Relaxed crystal structures

Y2Ir2Cd (Immm), relaxed in r2SCAN:
{"group": "Immm", "cell": {"a": 4.401, "b": 5.919, "c": 8.202}, "sites": [["Y", "4i", 0, 0, 0.2907], ["Ir", "4g", 0, 0.2894, 0], ["Cd", "2b", 0, 0.5, 0.5]]}

NaIr2P2 (I4/mmm), relaxed in r2SCAN:
{"group": "I4/mmm", "cell": {"a": 3.922, "c": 11.876}, "sites": [["Na", "2a", 0, 0, 0], ["Ir", "4d", 0, 0.5, 0.25], ["P", "4e", 0, 0, 0.358]]}
